Relaxed point defects in MgCd4Te5 (I-4m2)

Each is one defect in a periodic cell, named by the atoms that it adds and removes. Nearby atoms may have rearranged, and its site needn't be the most stable one. Unless it was free, the lattice is the bulk crystal's, which may come from another functional.

Sb in place of one Te atom (Cd20Mg5SbTe24, charge +1), relaxed in r2SCAN+rVV10:
50
Lattice="9.2074 4.6037 0 4.6037 -9.2074 0 2.3018 2.3018 -16.2238" pbc="T T T"
Mg 11.486 -2.376 -16.2
Te 6.854 -0.078 -14.731
Te 11.387 4.56 -14.735
Te 6.895 -4.674 -14.646
Te 11.454 -4.641 -14.605
Te 11.487 -0.075 -14.621
Cd 4.493 -0.135 -13.185
Cd 9.126 0.331 -13.217
Cd 13.827 -0.12 -13.007
Cd 9.161 4.596 -12.984
Cd 9.155 -4.706 -12.939
Te 4.432 -2.355 -11.481
Te 4.695 2.077 -11.497
Te 13.798 -2.342 -11.31
Te 9.167 2.3 -11.296
Sb 9.003 -2.835 -10.873
Cd 6.65 -1.641 -10.035
Cd 7.029 -6.847 -9.886
Cd 11.48 -2.378 -9.687
Cd 6.828 2.374 -9.7
Cd 11.492 2.428 -9.693
Te 7.498 -4.255 -8.779
Te 11.523 0.042 -8.179
Te 2.353 0.14 -8.121
Te 11.732 -4.618 -8.016
Te 6.891 0.15 -7.978
Cd 9.328 -4.561 -6.591
Cd 9.271 0.009 -6.467
Cd 4.565 0.062 -6.419
Cd 9.374 4.559 -6.377
Cd 4.166 -4.563 -6.153
Te 9.216 -2.313 -4.883
Te 4.59 2.403 -4.877
Te 4.644 -6.916 -4.796
Te 4.631 -2.229 -4.781
Te 9.269 2.268 -4.778
Cd 6.961 -6.861 -3.176
Cd 6.97 -2.303 -3.182
Cd 11.485 -2.338 -3.207
Cd 6.901 2.319 -3.237
Cd 2.329 -2.31 -3.104
Te 11.468 -4.619 -1.56
Te 2.287 0.031 -1.555
Te 6.877 0.014 -1.583
Te 6.908 -4.589 -1.542
Te 11.499 -0.051 -1.54
Mg 4.608 -4.715 -0.016
Mg 9.172 -0.072 -0.02
Mg 4.582 -0.002 -0.002
Mg 9.174 4.58 -0.029

Sb in place of one Te atom (Cd20Mg5SbTe24, charge +3), relaxed in r2SCAN+rVV10:
50
Lattice="9.2074 4.6037 0 4.6037 -9.2074 0 2.3018 2.3018 -16.2238" pbc="T T T"
Mg 6.889 -6.849 -16.19
Mg 6.879 -2.185 -16.196
Mg 11.521 -2.221 -16.196
Mg 11.539 2.428 -16.204
Te 11.553 -4.557 -14.709
Te 6.868 -4.516 -14.697
Te 11.578 0.117 -14.699
Te 6.841 0.125 -14.609
Te 11.495 4.695 -14.567
Cd 9.222 -4.337 -13.227
Cd 9.248 0.319 -13.19
Cd 4.578 -0.246 -13.049
Cd 13.827 0.148 -13.041
Cd 9.158 4.735 -13.003
Te 9.344 -2.032 -11.658
Te 13.802 -2.172 -11.357
Te 9.176 2.442 -11.36
Te 4.468 2.657 -11.327
Te 4.695 -2.318 -11.206
Cd 7.234 -2.52 -9.925
Cd 11.446 -2.337 -9.868
Cd 2.14 1.7 -9.841
Cd 6.885 2.076 -9.821
Cd 11.473 2.135 -9.8
Sb 8.221 -5.073 -8.952
Te 10.99 -4.665 -8.249
Te 6.884 -0.218 -8.235
Te 11.466 -0.116 -8.149
Te 2.245 -0.277 -8.002
Cd 4.666 -0.054 -6.555
Cd 9.129 0.01 -6.588
Cd 4.077 -4.549 -6.11
Cd 9.404 4.545 -6.143
Cd 9.577 -4.636 -5.767
Te 4.554 -6.9 -4.77
Te 4.619 -2.234 -4.778
Te 9.161 -2.161 -4.757
Te 9.083 2.185 -4.8
Te 4.546 2.109 -4.747
Cd 2.241 -2.261 -3.212
Cd 6.855 -6.864 -3.083
Cd 6.888 -2.298 -3.079
Cd 11.459 -2.275 -3.064
Cd 6.834 2.251 -3.065
Te 2.237 0.005 -1.56
Te 11.512 0.084 -1.558
Te 6.898 -4.579 -1.49
Te 11.499 -4.612 -1.54
Te 6.895 -0.019 -1.455
Mg 4.532 0.058 -0.024

Sb in place of one Te atom (Cd20Mg5SbTe24, charge +2, atomic moments summing to 0.5 μB), relaxed in r2SCAN+rVV10:
50
Lattice="9.2074 4.6037 0 4.6037 -9.2074 0 2.3018 2.3018 -16.2238" pbc="T T T"
Te 6.882 -0.035 -14.745
Te 11.551 -0.023 -14.716
Te 11.446 4.566 -14.722
Te 6.91 -4.639 -14.647
Te 11.463 -4.609 -14.624
Cd 9.207 0.438 -13.354
Cd 4.562 -0.107 -13.177
Cd 9.178 -4.804 -13.011
Cd 13.825 -0.104 -13.046
Cd 9.189 4.561 -13.045
Te 4.449 -2.365 -11.486
Te 13.699 -2.36 -11.403
Te 4.614 2.072 -11.446
Te 9.166 2.295 -11.329
Te 8.987 -2.924 -10.8
Cd 6.855 -6.842 -9.918
Cd 6.484 -1.849 -9.766
Cd 6.829 2.303 -9.765
Cd 11.474 2.426 -9.725
Cd 11.567 -2.421 -9.589
Sb 7.625 -4.396 -8.74
Te 11.498 0.035 -8.208
Te 2.32 0.138 -8.158
Te 11.672 -4.714 -8.012
Te 6.916 0.127 -7.965
Cd 9.324 -4.458 -6.463
Cd 9.294 0.015 -6.43
Cd 4.535 0.12 -6.445
Cd 9.354 4.558 -6.398
Cd 4.134 -4.558 -6.158
Te 4.597 2.425 -4.874
Te 4.658 -6.91 -4.836
Te 4.656 -2.202 -4.849
Te 9.264 -2.244 -4.79
Te 9.278 2.288 -4.788
Cd 6.957 -6.847 -3.189
Cd 2.37 -2.279 -3.156
Cd 6.948 -2.273 -3.182
Cd 11.567 -2.313 -3.162
Cd 6.915 2.338 -3.243
Te 6.918 -4.57 -1.568
Te 11.505 -4.612 -1.559
Te 2.287 0.045 -1.584
Te 6.88 0.044 -1.589
Te 11.556 0.004 -1.565
Mg 9.215 -0.014 -0.088
Mg 4.641 -4.675 -0.025
Mg 9.2 -4.652 -0.023
Mg 4.574 0.032 -0.037
Mg 9.205 4.59 -0.021

Sb in place of one Te atom (Cd40Mg10SbTe49, charge -1), relaxed in r2SCAN+rVV10:
100
Lattice="13.8111 -4.6037 0 -4.6037 -13.8111 0 2.3018 2.3018 -16.2238" pbc="T T T"
Mg -2.298 -11.506 -16.22
Mg 6.91 -11.514 -16.218
Mg 11.509 -2.305 -16.219
Te 6.91 -13.815 -14.659
Te 11.509 -13.811 -14.653
Te 2.298 -9.204 -14.661
Te 6.895 -9.203 -14.668
Te 11.508 -9.207 -14.665
Te 2.307 -4.598 -14.671
Te 6.906 -4.601 -14.659
Te 11.502 -4.613 -14.669
Te 2.303 -0.002 -14.664
Te 6.917 -0.003 -14.668
Cd 4.609 -13.812 -13.012
Cd 9.207 -13.817 -12.992
Cd 0.001 -9.209 -12.991
Cd 4.598 -9.214 -13.012
Cd 9.198 -9.216 -13.019
Cd 0.005 -4.612 -13.017
Cd 4.602 -4.608 -13.014
Cd 9.208 -4.607 -13.012
Cd 13.805 -4.604 -13.017
Cd 4.613 0.003 -13.019
Te 9.217 -16.132 -11.389
Te -0.005 -11.527 -11.39
Te 4.608 -11.514 -11.378
Te 9.215 -11.499 -11.391
Te -0.011 -6.894 -11.388
Te 4.603 -6.91 -11.381
Te 9.212 -6.908 -11.384
Te 13.814 -6.91 -11.388
Te 4.606 -2.308 -11.385
Te 9.212 -2.305 -11.379
Cd 2.29 -11.496 -9.752
Cd 2.283 -6.93 -9.752
Cd 11.504 -11.603 -9.683
Cd 6.922 -11.533 -9.75
Cd -2.299 -11.421 -9.684
Cd 6.908 -6.918 -9.747
Cd 11.516 -6.901 -9.735
Cd 2.302 -2.314 -9.737
Cd 6.908 -2.299 -9.744
Cd 11.53 -2.283 -9.748
Te 2.285 -13.807 -8.114
Te 6.896 -13.813 -8.095
Sb -2.298 -9.212 -8.107
Te 2.318 -9.213 -8.099
Te 6.926 -9.22 -8.116
Te 11.512 -9.202 -8.13
Te 2.295 -4.626 -8.112
Te 6.906 -4.609 -8.113
Te 11.516 -4.589 -8.111
Te 2.302 -0.012 -8.132
Cd -0.022 -13.794 -6.476
Cd 4.596 -13.811 -6.488
Cd 9.295 -13.822 -6.538
Cd -0.078 -9.206 -6.541
Cd 4.616 -9.212 -6.488
Cd 9.231 -9.231 -6.475
Cd -0.018 -4.622 -6.474
Cd 4.596 -4.606 -6.479
Cd 9.214 -4.606 -6.477
Cd 13.831 -4.594 -6.477
Te 9.19 -16.114 -4.835
Te 0.014 -11.502 -4.837
Te 4.601 -11.512 -4.84
Te 9.19 -11.523 -4.838
Te 0.015 -6.915 -4.835
Te 4.603 -6.909 -4.841
Te 9.206 -6.912 -4.846
Te -0.004 -2.305 -4.849
Te 4.598 -2.301 -4.847
Te 9.201 -2.303 -4.84
Cd 6.908 -16.129 -3.204
Cd -2.302 -11.516 -3.233
Cd 2.297 -11.521 -3.208
Cd 6.907 -11.511 -3.208
Cd 11.507 -11.517 -3.235
Cd 2.296 -6.901 -3.204
Cd 6.905 -6.913 -3.211
Cd 11.51 -6.915 -3.212
Cd 2.295 -2.302 -3.212
Cd 6.899 -2.306 -3.211
Te -2.3 -13.813 -1.564
Te 2.308 -13.824 -1.556
Te 6.905 -13.819 -1.56
Te -2.3 -9.214 -1.572
Te 2.304 -9.212 -1.564
Te 6.899 -9.209 -1.557
Te 11.511 -9.219 -1.568
Te 2.311 -4.598 -1.558
Te 6.909 -4.611 -1.566
Te 11.507 -4.62 -1.554
Mg 0.001 -13.808 0.001
Mg 9.213 -13.816 0
Mg -0.001 -9.208 -0.005
Mg 4.599 -9.204 0.001
Mg 9.209 -9.213 -0.007
Mg 0.002 -4.599 -0.006
Mg 4.61 -4.603 0

Sb in place of one Te atom (Cd40Mg10SbTe49, atomic moments summing to 0.6 μB), relaxed in r2SCAN+rVV10:
100
Lattice="13.8111 -4.6037 0 -4.6037 -13.8111 0 2.3018 2.3018 -16.2238" pbc="T T T"
Te 6.907 -13.831 -14.68
Te 11.51 -13.831 -14.677
Te 2.308 -9.227 -14.676
Te 6.903 -9.222 -14.681
Te 11.511 -9.224 -14.673
Te 2.311 -4.619 -14.677
Te 6.909 -4.622 -14.675
Te 11.515 -4.62 -14.669
Te 2.302 -0.016 -14.672
Te 6.904 -0.015 -14.669
Cd 4.61 -13.83 -13.028
Cd 9.205 -13.816 -13.031
Cd 0.006 -9.211 -13.034
Cd 4.608 -9.225 -13.028
Cd 9.202 -9.225 -13.037
Cd 0.007 -4.621 -13.038
Cd 4.607 -4.626 -13.028
Cd 9.208 -4.629 -13.026
Cd 13.816 -4.627 -13.022
Cd 4.601 -0.02 -13.024
Te 9.207 -16.118 -11.386
Te 0.004 -11.512 -11.386
Te 4.607 -11.529 -11.398
Te 9.198 -11.51 -11.416
Te 0.014 -6.904 -11.416
Te 4.608 -6.924 -11.392
Te 9.208 -6.93 -11.395
Te 13.812 -6.926 -11.391
Te 4.61 -2.321 -11.39
Te 9.21 -2.325 -11.399
Cd 11.511 -11.611 -9.775
Cd -2.3 -11.508 -9.75
Cd 2.316 -11.521 -9.752
Cd 6.911 -11.539 -9.761
Cd 2.301 -6.931 -9.762
Cd 6.909 -6.929 -9.758
Cd 11.506 -6.94 -9.758
Cd 2.304 -2.317 -9.762
Cd 6.914 -2.323 -9.756
Cd 11.502 -2.319 -9.75
Te 2.299 -13.831 -8.131
Te 6.875 -13.835 -8.12
Sb 11.513 -13.787 -8.088
Te 11.514 -9.256 -8.149
Te 2.34 -9.225 -8.118
Te 6.918 -9.233 -8.132
Te 2.307 -4.618 -8.126
Te 6.91 -4.626 -8.127
Te 11.513 -4.634 -8.128
Te 2.307 -0.004 -8.116
Cd 9.235 -13.88 -6.54
Cd 0.011 -13.828 -6.481
Cd 4.596 -13.833 -6.491
Cd -0.023 -9.279 -6.543
Cd 4.622 -9.231 -6.493
Cd 9.218 -9.243 -6.498
Cd -0.006 -4.643 -6.496
Cd 4.609 -4.625 -6.49
Cd 9.21 -4.626 -6.491
Cd 13.808 -4.622 -6.482
Te 9.203 -11.555 -4.87
Te 4.606 -11.531 -4.859
Te 0.008 -6.955 -4.871
Te 4.602 -6.928 -4.859
Te 9.207 -6.936 -4.865
Te -0.001 -2.336 -4.866
Te 4.603 -2.325 -4.857
Te 9.206 -2.326 -4.86
Te 9.185 -16.149 -4.833
Te 0.025 -11.543 -4.833
Cd 6.898 -16.142 -3.216
Cd -2.301 -11.538 -3.23
Cd 2.313 -11.54 -3.215
Cd 6.907 -11.537 -3.228
Cd 11.511 -11.541 -3.237
Cd 2.299 -6.934 -3.226
Cd 6.905 -6.93 -3.226
Cd 11.509 -6.929 -3.228
Cd 2.301 -2.325 -3.225
Cd 6.909 -2.322 -3.225
Te -2.301 -13.839 -1.578
Te 2.309 -13.842 -1.573
Te 6.909 -13.836 -1.579
Te -2.299 -9.235 -1.58
Te 2.303 -9.233 -1.579
Te 6.912 -9.232 -1.58
Te 11.51 -9.236 -1.587
Te 2.299 -4.628 -1.582
Te 6.905 -4.628 -1.582
Te 11.506 -4.637 -1.577
Mg 0.004 -13.828 -0.018
Mg 4.609 -13.828 -0.014
Mg 9.21 -13.828 -0.014
Mg 0.002 -9.226 -0.014
Mg 4.605 -9.226 -0.018
Mg 9.212 -9.23 -0.012
Mg 0 -4.625 -0.016
Mg 4.603 -4.623 -0.015
Mg 9.207 -4.623 -0.017
Mg 0 -0.018 -0.019
